Relaxed surfaces of Ba2Ti5O9 (P4/mmm)

Miller indices refer to the conventional cell with roughly a = 4.1 Å, c = 12.3 Å. A slab's termination, or an adsorbate's site, needn't be the most stable one. Unless it was free, the lattice is the bulk crystal's, which may come from another functional.

A (100) slab (8 Ba, 36 O and 20 Ti atoms, net moment 3 μB), relaxed in r2SCAN with the first 32 atoms held:
64
Lattice="4.0097 0 0 0 12.2734 0 0 0 29.799" pbc="T T F"
O 0 0 11.893
Ti 2.005 0 11.893
O 2.005 2.004 11.893
Ti 2.005 3.946 11.893
O 0 4.079 11.893
Ti 0 6.137 11.893
O 0 8.194 11.893
Ti 2.005 8.327 11.893
O 2.005 10.27 11.893
O 2.005 0 13.888
Ba 0 2.013 13.893
O 2.005 4.077 13.889
O 0 6.137 13.897
Ti 2.005 6.137 13.913
O 2.005 8.196 13.889
Ba 0 10.26 13.893
O 0 0 15.886
Ti 2.005 0 15.886
O 2.005 1.998 15.886
Ti 2.005 3.949 15.886
O 0 4.076 15.886
Ti 0 6.137 15.886
O 0 8.198 15.886
Ti 2.005 8.324 15.886
O 2.005 10.276 15.886
O 2.005 0 17.884
Ba 0 2.013 17.88
O 2.005 4.077 17.883
O 0 6.137 17.876
Ti 2.005 6.137 17.86
O 2.005 8.196 17.883
Ba 0 10.26 17.88
O 0 4.211 7.564
O 0 8.062 7.564
O 0 0 7.916
O 2.005 2.008 7.922
Ti 2.005 3.878 7.946
Ti 0 6.137 7.924
Ti 2.005 8.396 7.946
O 2.005 10.266 7.922
Ti 2.005 0 8.032
O 2.005 4.037 9.822
O 2.005 8.237 9.822
O 2.005 0 9.871
Ba 0 2.001 9.887
O 0 6.137 9.867
Ti 2.005 6.137 9.851
Ba 0 10.272 9.887
O 0 0 19.949
O 2.005 2.028 19.95
Ti 2.005 3.992 19.902
O 0 4.069 19.895
Ti 0 6.137 19.912
O 0 8.204 19.895
Ti 2.005 8.281 19.902
O 2.005 10.245 19.95
Ti 2.005 0 19.996
Ba 0 2.112 21.818
O 2.005 4.2 21.824
O 2.005 8.073 21.824
Ba 0 10.161 21.818
O 2.005 0 21.866
O 0 6.137 21.912
Ti 2.005 6.137 22.083

A (100) slab (8 Ba, 36 O and 20 Ti atoms, net moment 1 μB), relaxed in r2SCAN with the first 32 atoms held:
64
Lattice="4.0097 0 0 0 12.2734 0 0 0 29.7774" pbc="T T F"
O 0 0 11.893
Ti 2.005 0 11.893
O 2.005 1.998 11.893
Ti 2.005 3.949 11.893
O 0 4.076 11.893
Ti 0 6.137 11.893
O 0 8.198 11.893
Ti 2.005 8.324 11.893
O 2.005 10.276 11.893
O 2.005 0 13.891
Ba 0 2.013 13.887
O 2.005 4.077 13.89
O 0 6.137 13.883
Ti 2.005 6.137 13.867
O 2.005 8.196 13.89
Ba 0 10.26 13.887
O 0 0 15.886
Ti 2.005 0 15.886
O 2.005 2.004 15.886
Ti 2.005 3.946 15.886
O 0 4.079 15.886
Ti 0 6.137 15.886
O 0 8.194 15.886
Ti 2.005 8.327 15.886
O 2.005 10.27 15.886
O 2.005 0 17.881
Ba 0 2.013 17.886
O 2.005 4.077 17.882
O 0 6.137 17.89
Ti 2.005 6.137 17.906
O 2.005 8.196 17.882
Ba 0 10.26 17.886
O 0 4.213 7.567
O 0 8.06 7.567
O 0 0 7.916
O 2.005 2.009 7.925
Ti 0 6.137 7.935
O 2.005 10.264 7.925
Ti 2.005 0 8.033
Ti 2.005 3.879 7.951
Ti 2.005 8.394 7.951
O 2.005 4.037 9.827
O 2.005 8.236 9.827
O 2.005 0 9.871
Ba 0 2 9.891
O 0 6.137 9.875
Ti 2.005 6.137 9.859
Ba 0 10.273 9.891
Ti 2.005 3.993 19.906
O 0 4.065 19.904
Ti 0 6.137 19.922
O 0 8.208 19.904
Ti 2.005 8.28 19.906
O 0 0 19.952
Ti 2.005 0 20.003
O 2.005 2.025 19.951
O 2.005 10.249 19.951
Ba 0 2.117 21.822
O 2.005 4.202 21.831
O 2.005 8.071 21.831
Ba 0 10.156 21.822
O 2.005 0 21.871
O 0 6.137 21.911
Ti 2.005 6.137 22.099

A (001) slab (4 Ba, 18 O and 10 Ti atoms, net moment 0.8 μB), relaxed in r2SCAN with the first 12 atoms held:
32
Lattice="4.0097 0 0 0 7.9862 0 0 0 26.0758" pbc="T T F"
Ti 2.005 1.997 11.846
Ti 2.005 5.99 11.849
O 2.005 0 11.977
O 0 1.997 11.979
O 2.005 3.993 11.977
O 0 5.99 11.976
Ti 0 1.997 14.037
O 0 4 14.037
Ti 2.005 4.016 14.037
Ti 0 5.99 14.037
O 0 7.979 14.037
Ti 2.005 7.963 14.037
O 3.936 1.941 7.907
O 2.005 3.892 7.89
O 0.073 5.933 7.898
O 2.002 7.89 7.892
Ti 2.117 2.078 7.989
Ti 1.894 6.074 7.986
Ba 4 0.008 9.828
Ba 0.009 4.007 9.824
O 2.001 1.983 9.875
O 2.008 5.976 9.865
O 2.005 0.002 16.13
O 4.009 1.996 16.128
O 2.005 3.991 16.131
O 0 5.99 16.135
Ti 2.006 5.989 16.241
Ti 2.006 1.996 16.253
Ba 0 4.004 18.032
Ba 0 7.976 18.033
O 2.005 1.997 18.157
O 2.005 5.989 18.166

A (101) slab (12 Ba, 54 O and 30 Ti atoms, net moment 2 μB), relaxed in r2SCAN with the first 36 atoms held:
96
Lattice="7.9862 0 0 0 12.9118 0 0 0 27.2522" pbc="T T F"
O 1.997 2.632 11.713
O 5.99 2.629 11.711
O 1.997 9.139 11.729
O 5.99 9.145 11.731
Ti 1.997 4.588 12.352
O 4 4.588 12.352
Ti 5.99 4.588 12.352
O 7.979 4.588 12.352
O 0.002 11.044 12.352
Ti 1.997 11.044 12.352
O 3.992 11.044 12.352
Ti 5.99 11.044 12.352
O 1.997 0.037 12.974
O 5.99 0.031 12.972
O 1.997 6.544 12.99
O 5.99 6.547 12.992
Ti 1.997 1.883 13.577
Ti 5.99 1.886 13.578
O 0 2.008 13.618
O 3.993 2.008 13.618
Ba 3.996 8.508 13.632
Ba 7.983 8.508 13.632
Ti 4.016 3.965 14.257
Ti 7.963 3.965 14.257
O 1.997 10.421 14.257
O 5.99 10.421 14.257
O 0 5.923 14.897
O 3.993 5.923 14.897
Ti 1.997 6.048 14.938
Ti 5.99 6.045 14.936
Ba 3.996 12.335 14.882
Ba 7.983 12.335 14.882
O 1.997 1.387 15.524
O 5.99 1.384 15.523
O 1.997 7.894 15.541
O 5.99 7.9 15.543
O 5.99 10.569 7.957
O 5.99 4.106 8.119
O 0.151 12.198 8.45
O 3.842 12.198 8.45
Ti 5.99 5.92 8.513
O 0.134 5.96 8.452
O 3.859 5.96 8.452
Ti 1.997 6.395 8.467
Ti 5.99 12.15 8.604
Ti 1.997 12.474 8.779
O 5.99 1.289 9.13
O 1.997 8.053 9.155
O 1.997 1.277 9.292
O 5.99 7.657 9.303
Ti 5.99 3.04 9.556
Ba 4.066 9.628 9.628
Ba 7.913 9.628 9.628
O 0.054 3.352 9.795
O 3.939 3.352 9.795
Ti 1.997 3.089 9.905
Ti 0.224 5.249 10.331
Ti 3.769 5.249 10.331
O 1.997 11.62 10.399
O 5.99 11.692 10.402
Ba 4.051 0.718 11.086
Ba 7.928 0.718 11.086
O 0.036 7.167 11.087
O 3.957 7.167 11.087
Ti 1.997 7.33 11.192
Ti 5.99 7.266 11.15
Ti 1.997 3.229 16.121
O 0 3.323 16.152
O 3.993 3.323 16.152
Ti 5.99 3.414 16.191
Ti 5.99 9.731 16.219
Ti 1.997 9.796 16.158
O 4.001 9.807 16.186
O 7.978 9.807 16.186
O 1.997 11.741 16.715
O 1.997 5.255 16.86
O 5.99 5.37 16.999
O 5.99 11.741 16.957
Ti 5.99 0.772 17.272
Ba 0.056 7.3 17.488
Ba 3.937 7.3 17.488
Ti 1.997 0.512 17.645
O 4.047 0.706 17.715
O 7.932 0.706 17.715
Ti 3.997 2.666 17.963
Ti 7.982 2.666 17.963
O 5.99 9.163 18.028
O 1.997 9.329 17.997
Ti 5.99 4.314 18.587
Ba 0.05 10.977 18.624
Ba 3.943 10.977 18.624
Ti 1.997 4.824 18.689
O 0.078 4.299 18.993
O 3.915 4.299 18.993
O 1.997 6.459 19.242
O 1.997 12.677 19.243

A (210) slab (12 Ba, 54 O and 30 Ti atoms, net moment 0.7 μB), relaxed in r2SCAN with the first 32 atoms held:
96
Lattice="8.9363 0 0 0 12.2734 0 0 0 25.6575" pbc="T T F"
O 3.554 0 11.483
Ti 8.022 0 11.483
O 8.022 2.004 11.483
Ti 8.022 3.946 11.483
O 3.554 4.076 11.483
Ti 3.554 6.137 11.483
O 3.554 8.198 11.483
Ti 8.022 8.327 11.483
O 8.022 10.27 11.483
O 0.868 0 12.379
Ba 5.335 2.013 12.378
O 0.869 4.077 12.379
Ti 0.89 6.137 12.39
O 5.332 6.137 12.376
O 0.869 8.196 12.379
Ba 5.335 10.26 12.378
Ti 2.654 0 13.275
O 7.122 0 13.275
O 2.654 1.998 13.275
Ti 2.654 3.949 13.275
O 7.122 4.079 13.275
Ti 7.122 6.137 13.275
O 7.122 8.194 13.275
Ti 2.654 8.324 13.275
O 2.654 10.276 13.275
O 4.44 0 14.172
Ba 8.909 2.013 14.172
O 4.439 4.077 14.171
Ti 4.418 6.137 14.161
O 8.913 6.137 14.174
O 4.439 8.196 14.171
Ba 8.909 10.26 14.172
O 0.657 1.807 7.596
O 0.657 10.467 7.596
O 5.283 4.346 7.972
Ti 5.75 6.137 7.981
O 5.283 7.927 7.972
Ti 1.027 0 8.13
O 5.51 0 8.084
Ti 1.077 3.638 8.116
Ti 1.077 8.635 8.116
Ba 6.964 2.083 8.646
O 2.751 4.172 8.613
O 2.751 8.101 8.613
Ba 6.964 10.19 8.646
O 2.631 0 8.835
O 7.34 6.137 8.762
Ti 2.584 6.137 8.852
Ti 4.566 0 9.566
O 8.904 0 9.59
O 8.93 3.977 9.579
Ti 0.09 6.137 9.557
O 8.93 8.296 9.579
O 4.489 2.035 9.737
Ti 4.507 3.956 9.68
Ti 4.507 8.317 9.68
O 4.489 10.238 9.737
O 6.278 4.067 10.544
O 6.278 8.206 10.544
O 6.288 0 10.602
O 1.769 6.137 10.595
Ti 6.352 6.137 10.61
Ba 1.869 1.994 10.715
Ba 1.869 10.279 10.715
Ti 6.164 4.01 15.048
Ti 6.164 8.263 15.048
O 1.734 0 15.059
Ti 6.183 0 15.123
O 6.229 2.017 15.107
O 1.809 3.995 15.115
Ti 1.748 6.137 15.061
O 1.809 8.279 15.115
O 6.229 10.257 15.107
O 3.53 6.137 16.036
Ba 3.586 1.992 16.124
O 7.997 4.068 16.089
Ti 7.976 6.137 16.106
O 7.997 8.205 16.089
Ba 3.586 10.281 16.124
O 7.947 0 16.179
Ti 0.979 0 16.735
Ti 0.845 3.915 16.688
Ti 0.845 8.358 16.688
O 5.407 0 16.829
O 5.371 4.172 16.779
O 5.371 8.101 16.779
O 0.715 2.009 16.884
O 0.715 10.264 16.884
Ti 5.334 6.137 17.066
Ba 7.003 2.119 17.6
Ba 7.003 10.154 17.6
O 2.415 0 17.698
Ti 2.5 6.137 17.694
O 7.079 6.137 17.732
O 1.817 4.489 18.146
O 1.817 7.784 18.146
